Relaxed surfaces of MnPd4 (I4/m)

Miller indices refer to the conventional cell with roughly a = 6.2 Å, c = 3.9 Å. A slab's termination, or an adsorbate's site, needn't be the most stable one. Unless it was free, the lattice is the bulk crystal's, which may come from another functional.

A (121) slab (8 Mn and 32 Pd atoms), relaxed in RPBE:
40
Lattice="7.4239 0 0 3.1286 9.1922 0 0 0 21.1754" pbc="T T F"
Pd 3.65 2.168 7.144
Pd 5.214 6.764 7.144
Pd 6.35 1.257 7.155
Pd 8.44 3.08 7.152
Pd 5.789 3.999 7.172
Pd 7.914 5.853 7.155
Pd 10.004 7.676 7.152
Pd 7.353 8.595 7.172
Mn 1.561 0.332 7.251
Mn 3.125 4.929 7.251
Pd 7.367 0.042 9.432
Mn 6.835 2.794 9.422
Pd 4.192 3.725 9.444
Pd 8.931 4.638 9.432
Mn 8.399 7.391 9.422
Pd 5.756 8.321 9.444
Pd 4.731 0.957 9.455
Pd 2.066 1.878 9.452
Pd 6.296 5.553 9.455
Pd 3.63 6.475 9.452
Pd 7.903 1.592 11.723
Pd 5.238 2.513 11.72
Pd 2.602 3.428 11.744
Pd 7.342 4.341 11.732
Pd 9.467 6.188 11.723
Pd 6.802 7.109 11.72
Pd 4.166 8.024 11.744
Pd 8.906 8.937 11.732
Mn 3.134 0.676 11.753
Mn 4.698 5.272 11.753
Mn 8.408 3.138 13.924
Mn 9.973 7.734 13.924
Pd 1.529 0.39 14.024
Pd 6.319 1.303 14.031
Pd 3.619 2.214 14.021
Pd 5.745 4.067 14.004
Pd 3.093 4.986 14.024
Pd 7.883 5.899 14.031
Pd 5.184 6.81 14.021
Pd 7.309 8.663 14.004

A (121) slab with H added as an adsorbate (1 H, 8 Mn and 32 Pd atoms, net moment 0.1 μB), relaxed in RPBE with the first 20 atoms held:
41
Lattice="7.4239 0 0 3.1286 9.1922 0 0 0 21.1754" pbc="T T F"
Pd 6.35 1.257 5.905
Pd 3.65 2.168 5.894
Pd 8.44 3.08 5.902
Pd 5.789 3.999 5.922
Pd 7.914 5.853 5.905
Pd 5.214 6.764 5.894
Pd 10.004 7.676 5.902
Pd 7.353 8.595 5.922
Mn 1.561 0.332 6.001
Mn 3.125 4.929 6.001
Pd 7.367 0.042 8.182
Pd 4.731 0.957 8.205
Pd 2.066 1.878 8.202
Mn 6.835 2.794 8.172
Pd 4.192 3.725 8.194
Pd 8.931 4.638 8.182
Pd 6.296 5.553 8.205
Pd 3.63 6.475 8.202
Mn 8.399 7.391 8.172
Pd 5.756 8.321 8.194
Mn 3.13 0.668 10.517
Pd 7.898 1.589 10.483
Pd 5.236 2.508 10.47
Pd 2.601 3.417 10.497
Pd 7.344 4.337 10.479
Mn 4.698 5.267 10.504
Pd 9.47 6.181 10.473
Pd 6.799 7.103 10.476
Pd 4.165 8.02 10.492
Pd 8.9 8.929 10.484
Mn 8.407 3.139 12.675
Mn 9.982 7.719 12.678
Pd 1.519 0.381 12.778
Pd 6.328 1.287 12.8
Pd 3.62 2.223 12.799
Pd 5.754 4.069 12.753
Pd 3.09 4.971 12.774
Pd 7.891 5.884 12.777
Pd 5.181 6.797 12.767
Pd 7.311 8.623 12.8
H 4.7 0.981 13.583

A (121) slab with H added as an adsorbate (1 H, 8 Mn and 32 Pd atoms, net moment 0.2 μB), relaxed in RPBE with the first 20 atoms held:
41
Lattice="7.4239 0 0 3.1286 9.1922 0 0 0 21.1754" pbc="T T F"
Pd 6.35 1.257 5.905
Pd 3.65 2.168 5.894
Pd 8.44 3.08 5.902
Pd 5.789 3.999 5.922
Pd 7.914 5.853 5.905
Pd 5.214 6.764 5.894
Pd 10.004 7.676 5.902
Pd 7.353 8.595 5.922
Mn 1.561 0.332 6.001
Mn 3.125 4.929 6.001
Pd 7.367 0.042 8.182
Pd 4.731 0.957 8.205
Pd 2.066 1.878 8.202
Mn 6.835 2.794 8.172
Pd 4.192 3.725 8.194
Pd 8.931 4.638 8.182
Pd 6.296 5.553 8.205
Pd 3.63 6.475 8.202
Mn 8.399 7.391 8.172
Pd 5.756 8.321 8.194
Mn 3.133 0.677 10.524
Pd 7.895 1.596 10.466
Pd 5.229 2.514 10.474
Pd 2.6 3.425 10.499
Pd 7.342 4.343 10.486
Mn 4.694 5.273 10.505
Pd 9.464 6.189 10.471
Pd 6.796 7.107 10.473
Pd 4.16 8.029 10.498
Pd 8.9 8.931 10.488
Mn 8.404 3.139 12.678
Mn 9.967 7.729 12.675
Pd 1.508 0.404 12.809
Pd 6.32 1.3 12.764
Pd 3.629 2.24 12.833
Pd 5.744 4.071 12.751
Pd 3.08 4.987 12.771
Pd 7.884 5.909 12.786
Pd 5.17 6.802 12.768
Pd 7.305 8.651 12.81
H 3.105 0.701 13.632

A (121) slab with H added as an adsorbate (1 H, 8 Mn and 32 Pd atoms), relaxed in RPBE with the first 20 atoms held:
41
Lattice="7.4239 0 0 3.1286 9.1922 0 0 0 21.1754" pbc="T T F"
Pd 6.35 1.257 5.905
Pd 3.65 2.168 5.894
Pd 8.44 3.08 5.902
Pd 5.789 3.999 5.922
Pd 7.914 5.853 5.905
Pd 5.214 6.764 5.894
Pd 10.004 7.676 5.902
Pd 7.353 8.595 5.922
Mn 1.561 0.332 6.001
Mn 3.125 4.929 6.001
Pd 7.367 0.042 8.182
Pd 4.731 0.957 8.205
Pd 2.066 1.878 8.202
Mn 6.835 2.794 8.172
Pd 4.192 3.725 8.194
Pd 8.931 4.638 8.182
Pd 6.296 5.553 8.205
Pd 3.63 6.475 8.202
Mn 8.399 7.391 8.172
Pd 5.756 8.321 8.194
Mn 3.128 0.674 10.503
Pd 7.9 1.585 10.47
Pd 5.236 2.509 10.466
Pd 2.599 3.423 10.49
Pd 7.345 4.339 10.484
Mn 4.697 5.264 10.5
Pd 9.467 6.186 10.47
Pd 6.795 7.106 10.482
Pd 4.162 8.013 10.503
Pd 8.899 8.937 10.483
Mn 8.407 3.118 12.674
Pd 5.743 4.046 12.747
Mn 9.96 7.739 12.674
Pd 1.514 0.393 12.772
Pd 6.315 1.295 12.778
Pd 3.616 2.211 12.765
Pd 3.084 4.982 12.764
Pd 7.885 5.886 12.808
Pd 5.159 6.799 12.818
Pd 7.319 8.676 12.814
H 6.793 7.117 13.565
